Relaxed structures from a DFT study of interstitial H at the Ga core of the 30° Shockley partial in GaAs (F-43m)

They can include metastable forms and reference structures, such as a clean host or a free molecule. Learned potentials proposed many of the starting structures, and made any amorphous part.

The defect in the perfect supercell (As288Ga288H, net moment 1 μB), relaxed in r2SCAN:
577
Lattice="20.8284 -19.6372 0 20.8284 19.6372 0 0 0 16.0337" pbc="T T T"
As 20.828 -17.183 0
Ga 23.142 -16.364 0
As 16.199 -13.911 0.001
As 23.142 -13.91 0.001
Ga 18.513 -13.093 0.001
Ga 25.457 -13.091 0.001
As 11.571 -10.636 0
As 18.513 -10.638 0.001
As 25.457 -10.636 0.003
Ga 13.885 -9.818 0
Ga 20.827 -9.82 0.001
Ga 27.771 -9.817 0.003
As 13.885 -7.364 0
As 20.825 -7.366 0.002
As 27.768 -7.362 0.007
Ga 9.258 -6.544 -0.001
Ga 16.198 -6.546 0.001
Ga 23.137 -6.546 0.003
Ga 30.08 -6.534 0.019
As 9.257 -4.09 -0.001
As 16.199 -4.092 0.001
As 23.14 -4.092 0.003
As 30.075 -4.084 0.012
As 37.021 -4.093 0.004
Ga 4.629 -3.271 -0.001
Ga 11.571 -3.272 0
Ga 18.513 -3.275 0.001
Ga 25.453 -3.272 0.006
Ga 32.387 -3.271 0.018
As 4.629 -0.817 0
As 11.571 -0.818 0
As 18.514 -0.822 0
As 25.455 -0.817 0.004
As 32.396 -0.816 0.007
As 39.342 -0.819 0
Ga 0 0 0
Ga 6.943 0.001 0
Ga 13.885 -0.001 0
Ga 20.827 -0.001 0.001
Ga 27.768 0.003 0.005
Ga 34.712 -0.001 0.003
As 6.943 2.456 0
As 13.886 2.454 -0.001
As 27.77 2.457 0.002
As 34.712 2.454 0.002
Ga 9.257 3.274 0
Ga 16.202 3.268 -0.001
Ga 23.142 3.273 0
Ga 30.083 3.278 0.003
Ga 37.027 3.272 0.001
As 9.258 5.728 0
As 30.084 5.731 0
Ga 11.572 6.549 -0.001
Ga 25.457 6.548 -0.001
Ga 32.399 6.547 0.001
As 11.571 9.008 0.004
Ga 27.772 9.821 -0.001
As 27.773 12.276 -0.001
Ga 23.148 13.092 -0.002
Ga 18.512 16.363 -0.001
H 34.163 -6.974 0.913
Ga 19.67 -16.365 2.004
As 19.67 -13.911 2.005
As 26.613 -13.909 2.005
Ga 15.042 -13.091 2.005
Ga 21.984 -13.093 2.005
As 15.042 -10.637 2.004
As 21.984 -10.638 2.005
As 28.928 -10.634 2.008
Ga 10.415 -9.817 2.004
Ga 17.356 -9.819 2.005
Ga 24.297 -9.819 2.006
Ga 31.242 -9.811 2.02
As 10.415 -7.363 2.003
As 17.355 -7.365 2.005
As 24.293 -7.364 2.008
Ga 12.729 -6.545 2.004
Ga 19.668 -6.547 2.006
Ga 26.605 -6.544 2.011
As 5.786 -4.089 2.003
As 12.728 -4.091 2.004
As 19.67 -4.093 2.005
As 26.608 -4.09 2.012
Ga 8.1 -3.271 2.004
Ga 15.042 -3.273 2.005
Ga 21.983 -3.274 2.007
Ga 28.92 -3.267 2.02
Ga 35.863 -3.275 2.02
As 1.156 -0.818 2.004
As 8.1 -0.816 2.004
As 15.043 -0.819 2.004
As 21.985 -0.819 2.005
As 28.924 -0.814 2.011
As 35.868 -0.819 2.007
Ga 3.471 0 2.004
Ga 10.414 0.001 2.004
Ga 17.358 -0.004 2.004
Ga 24.298 0 2.007
Ga 31.238 0.008 2.011
Ga 38.183 0 2.004
As 17.359 2.45 2.002
As 3.471 2.455 2.005
As 10.415 2.456 2.004
As 24.299 2.455 2.004
As 31.24 2.461 2.007
As 38.184 2.454 2.005
Ga 5.785 3.274 2.004
Ga 12.729 3.274 2.002
Ga 19.672 3.271 2.002
Ga 26.613 3.275 2.006
Ga 33.556 3.275 2.006
As 12.729 5.729 2.003
As 19.673 5.726 1.999
As 26.614 5.729 2.003
As 33.556 5.729 2.005
Ga 8.099 6.548 2.005
Ga 15.045 6.545 2
Ga 21.987 6.546 2
Ga 28.928 6.55 2.004
As 15.044 9.003 2.001
As 21.988 9 1.998
As 28.929 9.003 2.003
Ga 17.36 9.816 1.994
Ga 24.302 9.82 2.001
As 17.355 12.272 2.001
As 24.305 12.274 2.001
Ga 19.673 13.09 1.999
Ga 26.618 13.094 2.003
As 19.67 15.545 2.003
Ga 21.985 16.364 2.002
As 31.154 -7.357 2.066
As 33.521 -4.01 2.066
Ga 33.385 -6.425 2.269
As 20.827 -17.183 4.009
Ga 23.141 -16.365 4.009
As 16.199 -13.908 4.009
As 23.14 -13.911 4.009
Ga 18.513 -13.092 4.009
Ga 25.454 -13.092 4.01
As 11.572 -10.635 4.008
As 18.513 -10.638 4.009
As 25.452 -10.638 4.012
Ga 13.886 -9.818 4.008
Ga 20.827 -9.82 4.01
Ga 27.765 -9.818 4.014
As 13.886 -7.364 4.008
As 20.824 -7.366 4.01
As 27.722 -7.364 4.037
Ga 9.259 -6.544 4.007
Ga 16.199 -6.546 4.009
Ga 23.136 -6.546 4.012
As 9.258 -4.089 4.008
As 16.199 -4.092 4.009
As 23.139 -4.092 4.012
As 30.07 -4.08 4.03
As 37.026 -4.085 4.018
Ga 4.629 -3.271 4.007
Ga 11.572 -3.272 4.008
Ga 18.514 -3.276 4.009
Ga 25.451 -3.272 4.016
As 4.628 -0.817 4.008
As 11.571 -0.817 4.008
As 18.515 -0.822 4.008
As 25.455 -0.817 4.012
As 32.382 -0.773 4.036
As 39.341 -0.818 4.009
Ga -0.001 0 4.008
Ga 6.943 0.001 4.008
Ga 13.886 0 4.008
Ga 20.828 -0.002 4.009
Ga 27.768 0.004 4.016
Ga 34.711 0.006 4.014
As 6.942 2.456 4.009
As 13.886 2.455 4.007
As 20.83 2.453 4.006
As 27.77 2.458 4.011
As 34.713 2.459 4.011
Ga 9.257 3.274 4.008
Ga 16.201 3.269 4.004
Ga 23.143 3.273 4.008
Ga 30.083 3.279 4.011
Ga 37.028 3.275 4.01
As 9.256 5.729 4.009
As 16.203 5.723 4.001
As 23.144 5.727 4.004
As 30.085 5.733 4.008
Ga 11.571 6.544 4.008
Ga 18.517 6.544 4.002
Ga 25.458 6.547 4.007
Ga 32.4 6.548 4.009
As 11.565 9 4.018
As 18.516 8.999 4
As 25.459 9.001 4.005
Ga 13.872 9.825 4.006
Ga 20.831 9.818 4.002
Ga 27.772 9.821 4.007
As 20.833 12.272 4
As 27.774 12.275 4.006
Ga 16.19 13.102 4.006
Ga 23.147 13.092 4.004
As 23.143 15.547 4.006
Ga 18.515 16.365 4.008
Ga 30.02 -6.537 4.059
Ga 32.369 -3.214 4.059
As 13.878 12.279 4.08
Ga 19.67 -16.365 6.013
As 19.669 -13.911 6.013
As 26.613 -13.909 6.014
Ga 15.042 -13.09 6.014
Ga 21.983 -13.093 6.014
As 15.042 -10.636 6.013
As 21.982 -10.639 6.015
As 28.924 -10.635 6.017
Ga 10.416 -9.817 6.012
Ga 17.356 -9.819 6.013
Ga 24.295 -9.82 6.017
Ga 31.236 -9.812 6.022
As 10.417 -7.363 6.01
As 17.355 -7.365 6.013
As 24.275 -7.365 6.026
As 31.228 -7.358 6.032
Ga 12.73 -6.545 6.012
Ga 19.668 -6.548 6.015
Ga 26.58 -6.542 6.036
As 5.787 -4.089 6.011
As 12.729 -4.09 6.012
As 19.67 -4.095 6.013
As 26.602 -4.088 6.025
As 33.546 -4.08 6.032
Ga 8.101 -3.271 6.012
Ga 15.043 -3.273 6.013
Ga 21.983 -3.274 6.016
Ga 28.914 -3.263 6.03
Ga 35.863 -3.269 6.022
As 1.157 -0.818 6.012
As 8.1 -0.817 6.012
As 15.043 -0.819 6.011
As 21.985 -0.82 6.013
As 28.92 -0.809 6.024
As 35.867 -0.815 6.017
Ga 3.471 0.001 6.012
Ga 10.414 0.001 6.012
Ga 17.358 -0.004 6.011
Ga 24.298 0 6.016
Ga 31.227 0.031 6.036
Ga 38.183 0 6.014
As 3.471 2.455 6.013
As 10.414 2.456 6.012
As 17.359 2.451 6.007
As 24.3 2.454 6.012
As 31.235 2.478 6.025
As 38.184 2.455 6.014
Ga 5.785 3.274 6.013
Ga 12.729 3.273 6.011
Ga 19.673 3.271 6.009
Ga 26.613 3.275 6.015
Ga 33.555 3.278 6.016
As 12.73 5.728 6.012
As 19.674 5.725 6.006
As 26.615 5.729 6.011
As 33.556 5.731 6.014
Ga 8.099 6.547 6.014
Ga 15.045 6.543 6.003
Ga 21.988 6.545 6.008
Ga 28.928 6.549 6.013
As 15.044 8.999 6
As 21.989 8.999 6.005
As 28.93 9.003 6.011
Ga 17.358 9.818 6.003
Ga 24.302 9.819 6.008
As 17.359 12.273 6
As 24.304 12.274 6.007
Ga 19.674 13.091 6.003
Ga 26.618 13.094 6.009
As 19.672 15.545 6.011
Ga 21.986 16.365 6.011
Ga 33.544 -6.537 6.053
As 20.827 -17.183 8.017
Ga 23.142 -16.364 8.017
As 16.198 -13.91 8.018
As 23.141 -13.91 8.018
Ga 18.513 -13.092 8.018
Ga 25.455 -13.091 8.018
As 11.571 -10.634 8.017
As 18.512 -10.638 8.018
As 25.453 -10.637 8.02
Ga 13.885 -9.818 8.017
Ga 20.825 -9.82 8.02
Ga 27.766 -9.816 8.022
As 13.885 -7.364 8.017
As 20.818 -7.366 8.023
As 27.758 -7.362 8.027
Ga 9.262 -6.544 8.014
Ga 16.198 -6.547 8.018
Ga 23.128 -6.545 8.029
Ga 30.071 -6.542 8.034
As 9.258 -4.089 8.016
As 16.199 -4.093 8.017
As 23.136 -4.091 8.023
As 30.078 -4.086 8.029
As 37.027 -4.091 8.019
Ga 4.63 -3.271 8.015
Ga 11.572 -3.272 8.016
Ga 18.514 -3.278 8.016
Ga 25.449 -3.269 8.027
Ga 32.391 -3.261 8.034
As 4.629 -0.817 8.016
As 11.572 -0.817 8.016
As 18.516 -0.826 8.012
As 25.452 -0.815 8.024
As 32.393 -0.807 8.027
As 39.341 -0.819 8.017
Ga -0.001 0 8.017
Ga 6.943 0.002 8.016
Ga 13.886 -0.001 8.016
Ga 20.828 -0.003 8.017
Ga 27.764 0.006 8.027
Ga 34.71 0.004 8.022
As 6.943 2.456 8.017
As 13.887 2.453 8.015
As 20.831 2.451 8.013
As 27.768 2.46 8.022
As 34.712 2.457 8.02
Ga 9.257 3.274 8.017
Ga 16.202 3.267 8.01
Ga 23.144 3.272 8.015
Ga 30.079 3.287 8.028
Ga 37.027 3.273 8.018
As 9.257 5.729 8.017
As 16.204 5.722 8.005
As 23.147 5.726 8.011
As 30.083 5.738 8.022
Ga 11.572 6.546 8.016
Ga 18.517 6.543 8.009
Ga 25.459 6.547 8.015
Ga 32.399 6.549 8.019
As 11.571 9.002 8.019
As 18.518 8.998 8.005
As 25.461 9.001 8.012
Ga 13.887 9.814 8.007
Ga 20.832 9.817 8.008
Ga 27.774 9.821 8.014
As 13.892 12.269 8.017
As 20.835 12.272 8.005
As 27.779 12.275 8.011
Ga 16.204 13.091 8.007
Ga 23.149 13.092 8.01
As 23.144 15.547 8.014
Ga 18.514 16.364 8.016
Ga 19.67 -16.365 10.021
As 19.67 -13.911 10.022
As 26.614 -13.909 10.022
Ga 15.042 -13.091 10.022
Ga 21.984 -13.092 10.022
As 15.041 -10.637 10.022
As 21.983 -10.638 10.023
As 28.928 -10.635 10.024
Ga 10.415 -9.816 10.021
Ga 17.355 -9.819 10.023
Ga 24.297 -9.818 10.025
Ga 31.242 -9.815 10.024
As 10.415 -7.362 10.02
As 17.352 -7.365 10.024
As 24.294 -7.364 10.028
As 31.238 -7.36 10.03
Ga 12.728 -6.545 10.021
Ga 19.664 -6.547 10.026
Ga 26.607 -6.544 10.032
Ga 33.554 -6.543 9.987
As 5.788 -4.089 10.019
As 12.728 -4.091 10.021
As 19.668 -4.093 10.024
As 26.609 -4.089 10.029
As 33.552 -4.088 10.03
Ga 8.101 -3.271 10.02
Ga 15.042 -3.274 10.021
Ga 21.981 -3.273 10.026
Ga 28.923 -3.27 10.032
Ga 35.868 -3.273 10.023
As 1.157 -0.818 10.02
As 8.101 -0.816 10.02
As 15.043 -0.821 10.02
As 21.983 -0.819 10.023
As 28.924 -0.815 10.029
As 35.869 -0.818 10.024
Ga 3.471 0.001 10.021
Ga 10.415 0.001 10.02
Ga 17.36 -0.012 10.015
Ga 24.296 0.002 10.026
Ga 31.238 0.006 10.032
Ga 38.184 -0.001 10.022
As 17.364 2.439 10.008
As 3.471 2.455 10.021
As 10.415 2.455 10.021
As 24.298 2.456 10.023
As 31.239 2.46 10.027
As 38.184 2.454 10.022
Ga 5.785 3.274 10.021
Ga 12.73 3.271 10.019
Ga 19.674 3.268 10.016
Ga 26.611 3.277 10.025
Ga 33.555 3.275 10.024
As 12.731 5.726 10.019
As 19.678 5.722 10.01
As 26.613 5.731 10.021
As 33.556 5.729 10.023
Ga 8.1 6.547 10.022
Ga 15.048 6.536 10.009
Ga 21.991 6.543 10.014
Ga 28.926 6.553 10.025
As 15.05 8.991 10.005
As 21.994 8.997 10.01
As 28.928 9.006 10.021
Ga 17.363 9.815 10.01
Ga 24.306 9.819 10.015
As 17.369 12.27 10.005
As 24.317 12.273 10.007
Ga 19.683 13.091 10.008
Ga 26.626 13.094 10.014
As 19.674 15.545 10.018
Ga 21.988 16.365 10.019
As 20.828 -17.183 12.025
Ga 23.142 -16.364 12.025
As 16.199 -13.91 12.026
As 23.142 -13.91 12.026
Ga 18.513 -13.092 12.026
Ga 25.456 -13.091 12.026
As 11.571 -10.635 12.025
As 18.512 -10.638 12.027
As 25.456 -10.636 12.028
Ga 13.885 -9.818 12.026
Ga 20.826 -9.82 12.027
Ga 27.771 -9.818 12.029
As 13.883 -7.364 12.026
As 20.825 -7.365 12.028
As 27.768 -7.363 12.033
Ga 9.258 -6.544 12.025
Ga 16.197 -6.546 12.027
Ga 23.138 -6.546 12.031
Ga 30.082 -6.545 12.039
As 9.257 -4.09 12.025
As 16.198 -4.092 12.026
As 23.139 -4.091 12.03
As 30.083 -4.09 12.036
As 37.03 -4.094 12.024
Ga 4.631 -3.27 12.024
Ga 11.571 -3.273 12.025
Ga 18.512 -3.275 12.027
Ga 25.452 -3.271 12.032
Ga 32.398 -3.27 12.039
As 4.63 -0.816 12.024
As 11.571 -0.819 12.025
As 18.513 -0.822 12.025
As 25.454 -0.817 12.03
As 32.397 -0.816 12.033
As 39.342 -0.82 12.025
Ga 0 0 12.025
Ga 6.944 0.002 12.025
Ga 13.885 -0.002 12.024
Ga 20.826 -0.001 12.027
Ga 27.767 0.003 12.032
Ga 34.712 0 12.028
As 6.943 2.456 12.025
As 13.886 2.451 12.023
As 20.828 2.453 12.024
As 27.769 2.458 12.029
As 34.713 2.455 12.028
Ga 16.208 3.247 12.01
Ga 9.258 3.274 12.025
Ga 23.142 3.274 12.026
Ga 30.083 3.277 12.03
Ga 37.027 3.272 12.026
As 9.258 5.729 12.025
As 16.218 5.692 11.994
As 23.143 5.728 12.022
As 30.084 5.731 12.027
Ga 11.574 6.544 12.025
Ga 18.523 6.537 12.013
Ga 25.457 6.548 12.025
Ga 32.398 6.547 12.027
As 11.575 9 12.024
As 18.527 8.992 12.009
As 25.459 9.002 12.022
Ga 13.893 9.809 12.008
Ga 20.84 9.814 12.013
Ga 27.772 9.823 12.025
As 13.896 12.266 11.95
As 20.868 12.269 11.994
As 27.773 12.277 12.024
Ga 16.212 13.089 12.008
Ga 23.17 13.093 12.009
As 23.147 15.548 12.023
Ga 18.517 16.363 12.024
Ga 33.55 -6.541 13.911
Ga 19.67 -16.365 14.03
As 19.671 -13.911 14.03
As 26.615 -13.908 14.03
Ga 15.042 -13.092 14.03
Ga 21.985 -13.092 14.03
As 15.042 -10.637 14.03
As 21.985 -10.638 14.031
As 28.93 -10.635 14.032
Ga 10.414 -9.817 14.029
Ga 17.355 -9.819 14.03
Ga 24.299 -9.818 14.032
As 10.414 -7.362 14.029
As 17.354 -7.365 14.031
As 24.296 -7.364 14.034
As 31.244 -7.363 14.046
Ga 12.728 -6.545 14.03
Ga 19.668 -6.547 14.032
Ga 26.61 -6.545 14.037
As 5.786 -4.089 14.028
As 12.727 -4.091 14.03
As 19.669 -4.093 14.031
As 26.61 -4.09 14.036
As 33.556 -4.093 14.046
Ga 8.1 -3.272 14.029
Ga 15.042 -3.273 14.03
Ga 21.983 -3.273 14.033
Ga 28.923 -3.269 14.036
Ga 35.872 -3.276 14.028
As 1.159 -0.815 14.029
As 8.099 -0.818 14.029
As 15.042 -0.819 14.029
As 21.984 -0.819 14.031
As 28.926 -0.815 14.036
As 35.87 -0.821 14.032
Ga 3.473 0.003 14.029
Ga 10.413 -0.001 14.029
Ga 17.357 -0.004 14.03
Ga 24.297 0.001 14.033
Ga 31.24 0.004 14.036
Ga 38.184 -0.001 14.029
As 17.358 2.449 14.027
As 3.472 2.457 14.03
As 10.413 2.453 14.029
As 24.299 2.455 14.03
As 31.24 2.458 14.034
As 38.184 2.453 14.03
Ga 5.786 3.275 14.03
Ga 12.727 3.27 14.028
Ga 19.671 3.27 14.027
Ga 26.612 3.275 14.032
Ga 33.555 3.273 14.032
As 12.731 5.723 14.027
As 19.673 5.725 14.024
As 26.614 5.73 14.029
As 33.556 5.728 14.031
Ga 8.101 6.547 14.03
Ga 15.064 6.491 13.992
Ga 21.987 6.546 14.026
Ga 28.927 6.55 14.03
As 15.076 8.928 13.973
As 21.989 9 14.024
As 28.928 9.004 14.029
Ga 10.418 9.819 14.028
Ga 17.371 9.809 14.011
Ga 24.302 9.821 14.026
As 17.436 12.266 13.973
As 24.305 12.275 14.026
Ga 19.73 13.09 13.991
Ga 26.617 13.094 14.028
As 19.677 15.546 14.027
Ga 21.988 16.368 14.028
As 14.169 12.073 15.557
As 20.828 2.453 16.032
As 16.202 5.72 16.027
As 23.144 5.728 16.031
Ga 18.515 6.542 16.027
As 18.518 8.998 16.024
As 25.458 9.002 16.031
Ga 13.922 9.703 15.972
Ga 20.832 9.82 16.027
As 20.836 12.274 16.026
Ga 16.321 13.096 15.972
As 23.144 15.547 16.032
